Relaxed structures: Pnma La2TiO5(001) on P63/mmc SrIn2P2(0001)

2 cells of La2TiO5(001) on 6 of SrIn2P2(0001), with [010] along [11-20]; the film is strained by +4.8% and −2.9% in the plane and −1.2% along its normal. The learned potential PET-MAD placed the film on the substrate, for up to three pairs of terminations. DFT then relaxed up to 6 Å on each side of the interface, with the rest of the substrate held and the rest of the film rigid, and the same atoms of each slab alone.

The strained slab of Pnma La2TiO5(001) alone (32 La, 80 O and 16 Ti atoms), relaxed in r2SCAN+rVV10:
128
Lattice="4.1076 0 0 0 21.3436 0 0 0 38.4" pbc="T T F"
La 1.004 1.739 7.513
La 1.007 12.41 7.506
O 3.017 0.134 7.588
O 3.015 10.787 7.592
O 2.985 13.252 8.322
O 2.966 2.573 8.351
Ti 3.038 0.255 9.418
Ti 3.042 10.923 9.416
O 0.962 0.66 9.459
O 0.962 11.336 9.46
O 3.042 9.315 10.212
O 3.039 19.988 10.207
La 0.995 7.786 10.506
La 0.994 18.46 10.505
O 3.061 6.594 10.613
O 3.06 17.268 10.614
O 3.02 1.251 11.068
O 3.019 11.925 11.065
La 0.961 2.499 11.27
La 0.959 13.17 11.272
O 3.005 3.796 11.847
O 3.003 14.469 11.843
Ti 2.926 5.541 12.146
Ti 2.924 16.214 12.146
O 1.031 5.942 12.18
O 1.031 16.615 12.18
O 0.987 8.907 12.463
O 0.986 19.58 12.463
La 3.044 10.267 12.812
La 3.045 20.939 12.813
O 0.964 1.093 13.161
O 0.963 11.764 13.161
O 3.062 5.913 13.972
O 3.062 16.585 13.972
La 0.982 7.385 14.307
La 0.982 18.057 14.307
O 3.049 8.714 14.701
O 3.049 19.386 14.701
O 2.999 0.979 14.989
Ti 1.138 1.374 15.026
O 2.999 11.651 14.989
Ti 1.138 12.046 15.026
O 1.007 3.02 15.642
O 1.007 13.691 15.642
La 3.05 4.463 15.985
La 3.05 15.135 15.985
O 0.977 5.738 16.164
O 0.977 16.41 16.164
O 0.976 0.398 16.609
O 0.976 11.07 16.609
La 3.051 9.794 16.79
La 3.051 20.465 16.79
O 1.007 8.354 17.141
O 1.007 19.026 17.141
O 2.998 6.314 17.788
Ti 1.135 6.71 17.752
O 2.998 16.986 17.788
Ti 1.135 17.382 17.752
O 3.049 3.387 18.073
O 3.049 14.059 18.073
La 0.982 2.051 18.46
La 0.982 12.723 18.46
O 3.064 0.583 18.794
O 3.064 11.255 18.794
O 0.972 6.411 19.593
O 0.972 17.082 19.593
La 3.053 4.94 19.924
La 3.053 15.612 19.924
O 0.984 3.606 20.31
O 0.984 14.277 20.31
Ti 2.879 0.278 20.636
O 1.044 0.667 20.599
Ti 2.879 10.95 20.636
O 1.044 11.339 20.599
O 3.024 9.299 21.245
O 3.024 19.971 21.245
La 0.983 7.862 21.605
La 0.983 18.534 21.605
O 3.055 6.587 21.784
O 3.055 17.259 21.784
O 3.059 1.248 22.227
O 3.059 11.92 22.227
La 0.984 2.526 22.401
La 0.984 13.197 22.401
O 3.026 3.969 22.756
O 3.026 14.641 22.756
Ti 2.895 5.612 23.368
O 1.043 6.009 23.402
Ti 2.895 16.284 23.368
O 1.043 16.681 23.402
O 0.985 8.941 23.698
O 0.985 19.613 23.698
La 3.052 10.278 24.087
La 3.052 20.95 24.087
O 0.972 1.078 24.417
O 0.972 11.75 24.417
O 3.067 5.902 25.23
O 3.067 16.574 25.23
La 0.99 7.409 25.593
La 0.99 18.081 25.593
O 3.057 8.784 25.94
O 3.057 19.456 25.94
O 3.006 1.035 26.193
Ti 1.119 1.457 26.238
O 3.006 11.707 26.193
Ti 1.119 12.129 26.238
O 1.026 3.201 26.494
O 1.026 13.872 26.494
La 3.067 4.507 27.132
La 3.067 15.179 27.132
O 0.987 5.731 27.326
O 0.987 16.403 27.326
O 0.986 0.428 27.776
O 0.986 11.099 27.776
La 3.06 9.902 27.914
La 3.06 20.574 27.914
O 1.024 8.36 28.085
O 1.024 19.032 28.085
O 3.023 6.319 28.951
Ti 1.078 6.798 28.953
O 3.023 16.991 28.951
Ti 1.078 17.47 28.953
O 0.928 4.523 30.38
O 0.928 15.195 30.38
O 0.895 7.11 30.73
O 0.895 17.782 30.73
La 3.214 5.45 31.038
La 3.214 16.122 31.038
